Relaxed structures from a DFT study of Cl at the asymmetric 52.2° grain boundary (3 -4 0)/(2 -11 10) (Σ75) in fcc Rh

They can include metastable forms and reference structures, such as a clean host or a free molecule. Learned potentials proposed many of the starting structures, and made any amorphous part.

The guest in the perfect crystal (1 Cl and 144 Rh atoms), relaxed in r2SCAN:
145
Lattice="13.9644 0 0 0.2586 13.962 0 6.465 -7.1031 10.1367" pbc="T T T"
Rh 14.183 13.917 0.006
Rh 9.048 12.501 0.148
Rh 11.618 13.222 0.077
Rh 6.472 11.767 0.217
Rh 3.878 11.046 0.285
Rh 12.669 9.595 0.427
Rh 1.287 10.311 0.356
Rh 10.084 8.871 0.492
Rh 4.926 7.43 0.639
Rh 7.502 8.146 0.56
Rh 2.35 6.735 0.734
Rh 11.111 5.244 0.847
Rh 13.674 5.993 0.804
Rh 8.544 4.508 0.917
Rh 6.004 3.788 0.984
Rh 12.097 1.572 1.197
Rh 3.533 3.11 1.228
Rh 6.992 0.119 1.347
Rh 9.558 0.855 1.275
Rh 14.568 2.285 1.307
Rh 4.428 -0.625 1.442
Rh 2.046 12.593 1.514
Rh 10.858 11.176 1.624
Rh 13.434 11.891 1.559
Rh 8.276 10.452 1.693
Rh 3.107 9.009 1.838
Rh 5.69 9.728 1.761
Rh 14.48 8.281 1.913
Rh 9.31 6.821 2.039
Rh 11.89 7.553 1.975
Rh 6.736 6.097 2.114
Rh 4.157 5.409 2.208
Rh 12.896 3.943 2.345
Rh 15.512 4.666 2.296
Rh 10.335 3.179 2.398
Rh 7.769 2.444 2.471
Rh 5.209 1.686 2.567
Rh 13.944 0.217 2.707
Rh 2.591 0.963 2.651
Rh 8.792 -1.199 2.82
Rh 11.367 -0.474 2.753
Rh 6.211 -1.931 2.893
Rh 15.254 10.573 3.038
Rh 3.878 11.305 2.969
Rh 12.67 9.851 3.106
Rh 7.496 8.401 3.231
Rh 10.085 9.128 3.163
Rh 4.918 7.681 3.318
Rh 16.296 6.958 3.396
Rh 11.112 5.494 3.523
Rh 13.704 6.226 3.464
Rh 8.535 4.761 3.59
Rh 5.954 4.03 3.666
Rh 3.362 3.305 3.787
Rh 9.571 1.121 3.944
Rh 12.15 1.852 3.872
Rh 14.741 2.583 3.856
Rh 6.992 0.388 4.02
Rh 4.399 -0.345 4.095
Rh 13.183 -1.804 4.234
Rh 15.768 -1.075 4.166
Rh 10.605 -2.521 4.288
Rh 5.685 9.99 4.429
Rh 8.276 10.715 4.354
Rh 17.065 9.257 4.511
Rh 11.899 7.797 4.642
Rh 14.481 8.524 4.585
Rh 9.306 7.067 4.704
Rh 6.721 6.337 4.778
Rh 15.52 4.892 4.945
Rh 4.141 5.622 4.871
Rh 12.927 4.162 5.007
Rh 7.761 2.702 5.138
Rh 10.344 3.435 5.064
Rh 5.176 1.968 5.22
Rh 16.55 1.244 5.295
Rh 11.384 -0.199 5.415
Rh 13.962 0.518 5.361
Rh 8.799 -0.928 5.482
Rh 17.575 -2.391 5.629
Rh 6.203 -1.658 5.553
Rh 14.996 -3.124 5.705
Rh 12.417 -3.855 5.776
Rh 10.085 9.376 5.793
Rh 7.499 8.654 5.862
Rh 4.907 7.929 5.983
Rh 13.714 6.465 6.126
Rh 16.291 7.198 6.059
Rh 11.122 5.733 6.185
Rh 5.944 4.278 6.331
Rh 8.53 5.001 6.253
Rh 17.33 3.558 6.418
Rh 12.156 2.108 6.543
Rh 14.741 2.831 6.486
Rh 9.571 1.386 6.611
Rh 6.983 0.654 6.68
Rh 15.776 -0.804 6.829
Rh 18.356 -0.072 6.756
Rh 10.623 -2.22 6.942
Rh 13.201 -1.529 6.896
Rh 8.011 -2.966 6.998
Rh 5.394 -3.689 7.082
Rh 16.798 -4.447 7.178
Rh 11.93 8.016 7.304
Rh 14.49 8.78 7.251
Rh 6.705 6.55 7.441
Rh 9.314 7.293 7.352
Rh 18.09 5.862 7.535
Rh 15.515 5.138 7.61
Rh 10.346 3.678 7.736
Rh 12.936 4.406 7.674
Rh 7.755 2.951 7.811
Rh 19.136 2.231 7.887
Rh 13.968 0.783 8.025
Rh 16.55 1.507 7.956
Rh 8.816 -0.634 8.135
Rh 11.392 0.068 8.09
Rh 6.175 -1.378 8.207
Rh 9.999 -4.289 8.342
Rh 17.576 -2.122 8.302
Rh 7.07 -5.113 8.421
Rh 15.009 -2.858 8.374
Rh 12.47 -3.575 8.452
Rh 18.563 -5.791 8.665
Rh 16.281 7.451 8.732
Rh 11.152 5.966 8.845
Rh 13.715 6.715 8.802
Rh 8.512 5.224 8.915
Rh 19.899 4.529 9.01
Rh 17.324 3.813 9.089
Rh 12.157 2.364 9.222
Rh 14.742 3.088 9.157
Rh 9.575 1.649 9.293
Rh 18.354 0.192 9.432
Rh 6.983 0.913 9.364
Rh 15.778 -0.542 9.501
Rh 10.642 -1.958 9.642
Rh 13.208 -1.263 9.572
Rh 7.955 -2.49 9.696
Rh 19.347 -3.44 9.784
Rh 14.237 -4.922 9.93
Cl 8.534 -4.552 9.893
Rh 16.796 -4.184 9.856
Rh 11.685 -5.666 10.002
Rh 9.112 -6.615 10.089

The guest in the perfect crystal (1 Cl and 144 Rh atoms), relaxed in r2SCAN:
145
Lattice="13.9644 0 0 0.2586 13.962 0 6.465 -7.1031 10.1367" pbc="T T T"
Rh 14.218 13.957 0.003
Rh 9.052 12.51 0.147
Rh 11.635 13.23 0.077
Rh 6.469 11.79 0.214
Rh 3.88 11.057 0.283
Rh 12.679 9.604 0.429
Rh 1.295 10.328 0.356
Rh 10.088 8.882 0.485
Rh 7.52 8.169 0.568
Rh 2.328 6.714 0.72
Rh 4.961 7.531 0.685
Rh 11.095 5.235 0.848
Rh 13.618 6.034 0.827
Rh 8.536 4.5 0.919
Rh 5.969 3.767 1.003
Rh 14.715 2.296 1.139
Rh 12.138 1.58 1.203
Rh 9.569 0.852 1.27
Rh 4.392 -0.601 1.415
Rh 6.992 0.121 1.35
Rh 3.424 2.841 1.415
Rh 2.062 12.621 1.487
Rh 10.864 11.187 1.625
Rh 13.446 11.906 1.552
Rh 8.275 10.469 1.692
Rh 3.107 9.014 1.841
Rh 5.702 9.77 1.777
Rh 14.478 8.282 1.911
Rh 9.305 6.821 2.038
Rh 11.867 7.569 1.98
Rh 6.725 6.092 2.113
Rh 4.148 5.375 2.21
Rh 12.927 3.904 2.318
Rh 15.508 4.638 2.275
Rh 10.338 3.171 2.394
Rh 7.769 2.435 2.473
Rh 5.254 1.649 2.615
Rh 13.955 0.248 2.684
Rh 2.549 0.887 2.685
Rh 8.797 -1.195 2.821
Rh 11.381 -0.471 2.75
Rh 6.209 -1.914 2.901
Rh 15.256 10.577 3.034
Rh 3.876 11.31 2.966
Rh 10.072 9.134 3.134
Rh 12.673 9.857 3.102
Rh 7.496 8.405 3.239
Rh 4.917 7.685 3.323
Rh 13.705 6.222 3.45
Rh 2.331 6.947 3.383
Rh 11.117 5.482 3.509
Rh 8.534 4.753 3.585
Rh 5.951 4.027 3.665
Rh 14.742 2.572 3.799
Rh 9.573 1.112 3.941
Rh 12.153 1.846 3.867
Rh 3.373 3.305 3.858
Rh 7.012 0.368 4.04
Rh 4.396 -0.356 4.106
Rh 13.185 -1.798 4.229
Rh 15.76 -1.1 4.186
Rh 10.604 -2.521 4.288
Rh 5.685 9.986 4.441
Rh 8.268 10.715 4.358
Rh 17.068 9.256 4.513
Rh 11.903 7.788 4.626
Rh 14.487 8.528 4.577
Rh 9.305 7.053 4.691
Rh 6.724 6.342 4.785
Rh 15.53 4.885 4.931
Rh 4.145 5.619 4.875
Rh 12.939 4.168 4.981
Rh 7.761 2.689 5.14
Rh 10.345 3.427 5.058
Rh 5.183 1.968 5.238
Rh 16.535 1.245 5.3
Rh 11.384 -0.2 5.414
Rh 13.961 0.523 5.351
Rh 8.802 -0.944 5.504
Rh 17.577 -2.403 5.64
Rh 6.199 -1.665 5.564
Rh 14.993 -3.136 5.713
Rh 10.086 9.363 5.72
Rh 12.415 -3.857 5.774
Rh 7.499 8.652 5.911
Rh 4.912 7.926 5.985
Rh 13.737 6.449 6.1
Rh 16.299 7.201 6.058
Rh 8.524 4.978 6.242
Rh 11.125 5.72 6.173
Rh 5.952 4.286 6.341
Rh 17.331 3.562 6.448
Rh 12.169 2.144 6.519
Rh 14.74 2.844 6.473
Rh 9.575 1.388 6.609
Rh 18.33 -0.063 6.749
Rh 6.983 0.653 6.691
Rh 15.767 -0.808 6.829
Rh 10.615 -2.258 6.949
Rh 13.191 -1.534 6.901
Rh 8.006 -2.993 7.02
Rh 5.426 -3.721 7.114
Rh 16.802 -4.456 7.185
Rh 14.49 8.77 7.25
Rh 9.275 7.216 7.328
Rh 11.975 7.974 7.26
Rh 18.106 5.874 7.54
Rh 6.715 6.589 7.458
Rh 15.521 5.147 7.606
Rh 10.347 3.691 7.741
Rh 12.934 4.424 7.667
Rh 7.761 2.96 7.816
Rh 5.179 2.241 7.896
Rh 11.427 0.156 8.028
Rh 13.986 0.805 8.016
Rh 16.552 1.52 7.956
Rh 9.89 -4.587 8.21
Rh 6.119 -1.346 8.176
Rh 8.795 -0.654 8.158
Rh 17.56 -2.132 8.3
Rh 12.435 -3.6 8.441
Rh 15.001 -2.866 8.378
Rh 7.216 -5.069 8.581
Rh 18.601 -5.784 8.661
Rh 16.29 7.451 8.734
Rh 13.714 6.718 8.801
Rh 8.527 5.258 8.936
Rh 11.116 5.999 8.864
Rh 19.913 4.546 9.017
Rh 14.748 3.108 9.15
Rh 17.332 3.825 9.096
Rh 12.169 2.398 9.22
Rh 9.578 1.644 9.296
Rh 18.354 0.206 9.43
Rh 6.989 0.912 9.366
Rh 15.805 -0.525 9.499
Rh 10.864 -1.68 9.616
Rh 13.31 -1.229 9.571
Rh 7.626 -2.599 9.706
Rh 19.267 -3.493 9.788
Cl 9.571 -3.277 9.769
Rh 14.208 -4.927 9.931
Rh 16.765 -4.204 9.861
Rh 11.649 -5.674 10.002
Rh 9.039 -6.408 10.07

The guest in the perfect crystal (1 Cl and 143 Rh atoms), relaxed in r2SCAN:
144
Lattice="13.9644 0 0 0.2586 13.962 0 6.465 -7.1031 10.1367" pbc="T T T"
Rh 9.039 12.502 0.139
Rh 11.612 13.228 0.062
Rh 6.481 11.777 0.21
Rh 1.275 10.329 0.337
Rh 3.889 11.044 0.278
Cl 0.337 0.117 0.36
Rh 12.665 9.588 0.42
Rh 10.084 8.864 0.493
Rh 4.913 7.413 0.633
Rh 7.497 8.137 0.564
Rh 2.327 6.687 0.703
Rh 11.118 5.228 0.843
Rh 13.704 5.954 0.772
Rh 8.528 4.502 0.91
Rh 5.951 3.774 0.983
Rh 14.751 2.374 1.145
Rh 3.379 3.062 1.057
Rh 12.101 1.611 1.197
Rh 6.982 0.133 1.336
Rh 9.561 0.859 1.265
Rh 4.419 -0.606 1.411
Rh 2.112 12.593 1.504
Rh 10.853 11.175 1.619
Rh 13.41 11.862 1.56
Rh 8.275 10.446 1.691
Rh 3.1 8.997 1.826
Rh 5.687 9.723 1.76
Rh 14.48 8.266 1.898
Rh 9.309 6.811 2.042
Rh 11.893 7.536 1.969
Rh 6.723 6.084 2.122
Rh 4.138 5.36 2.182
Rh 12.927 3.909 2.329
Rh 1.554 4.631 2.255
Rh 10.336 3.183 2.396
Rh 5.173 1.717 2.534
Rh 7.754 2.444 2.461
Rh 2.599 0.994 2.618
Rh 11.372 -0.469 2.725
Rh 13.951 0.266 2.742
Rh 8.79 -1.196 2.816
Rh 6.209 -1.926 2.887
Rh 15.256 10.573 3.034
Rh 3.88 11.31 2.959
Rh 12.667 9.843 3.106
Rh 7.497 8.4 3.235
Rh 10.081 9.121 3.169
Rh 4.912 7.671 3.307
Rh 13.706 6.216 3.45
Rh 2.328 6.944 3.379
Rh 11.12 5.489 3.522
Rh 8.54 4.75 3.585
Rh 3.363 3.303 3.734
Rh 5.947 4.027 3.66
Rh 14.74 2.592 3.823
Rh 9.566 1.115 3.939
Rh 12.149 1.852 3.878
Rh 6.984 0.389 4.011
Rh 4.398 -0.339 4.084
Rh 13.188 -1.802 4.234
Rh 15.78 -1.077 4.173
Rh 10.602 -2.524 4.293
Rh 5.69 9.981 4.435
Rh 8.274 10.711 4.359
Rh 3.103 9.252 4.501
Rh 11.897 7.803 4.643
Rh 14.481 8.525 4.576
Rh 9.308 7.07 4.716
Rh 6.723 6.342 4.773
Rh 15.517 4.892 4.93
Rh 4.139 5.616 4.858
Rh 12.928 4.166 5.002
Rh 7.757 2.7 5.137
Rh 10.344 3.429 5.065
Rh 5.173 1.974 5.207
Rh 16.55 1.247 5.283
Rh 11.376 -0.207 5.415
Rh 13.963 0.521 5.353
Rh 8.791 -0.944 5.494
Rh 3.624 -2.392 5.63
Rh 6.205 -1.666 5.557
Rh 15.005 -3.128 5.713
Rh 12.411 -3.849 5.775
Rh 10.085 9.385 5.843
Rh 7.497 8.656 5.907
Rh 4.911 7.932 5.984
Rh 13.704 6.473 6.126
Rh 16.29 7.201 6.053
Rh 11.118 5.746 6.193
Rh 5.948 4.287 6.333
Rh 8.531 5.015 6.258
Rh 17.326 3.562 6.406
Rh 14.74 2.832 6.481
Rh 9.567 1.371 6.61
Rh 12.148 2.108 6.552
Rh 6.984 0.646 6.685
Rh 15.774 -0.808 6.831
Rh 4.4 -0.072 6.762
Rh 13.186 -1.535 6.897
Rh 8.021 -2.982 7.03
Rh 10.606 -2.261 6.968
Rh 5.427 -3.718 7.103
Rh 16.8 -4.442 7.174
Rh 11.892 8.055 7.319
Rh 14.479 8.784 7.253
Rh 6.716 6.597 7.441
Rh 9.29 7.326 7.389
Rh 18.115 5.88 7.545
Rh 15.515 5.145 7.602
Rh 10.352 3.678 7.735
Rh 12.931 4.418 7.673
Rh 7.756 2.955 7.807
Rh 5.167 2.223 7.879
Rh 13.963 0.775 8.027
Rh 16.547 1.503 7.956
Rh 11.379 0.05 8.096
Rh 6.205 -1.408 8.234
Rh 8.792 -0.677 8.166
Rh 17.582 -2.135 8.302
Rh 12.413 -3.589 8.445
Rh 14.994 -2.862 8.379
Rh 7.236 -5.016 8.54
Rh 9.832 -4.31 8.513
Rh 18.602 -5.77 8.643
Rh 16.29 7.459 8.727
Rh 13.705 6.733 8.795
Rh 8.549 5.236 8.895
Rh 11.126 5.997 8.867
Rh 19.899 4.53 8.994
Rh 14.741 3.086 9.15
Rh 17.324 3.817 9.081
Rh 12.155 2.36 9.223
Rh 9.568 1.632 9.289
Rh 18.356 0.175 9.434
Rh 6.979 0.903 9.36
Rh 15.773 -0.551 9.503
Rh 10.605 -1.999 9.642
Rh 13.188 -1.275 9.575
Rh 8.02 -2.723 9.712
Rh 19.388 -3.476 9.776
Rh 14.223 -4.918 9.924
Rh 16.802 -4.185 9.85
Rh 11.639 -5.644 9.995
Rh 9.112 -6.355 10.053
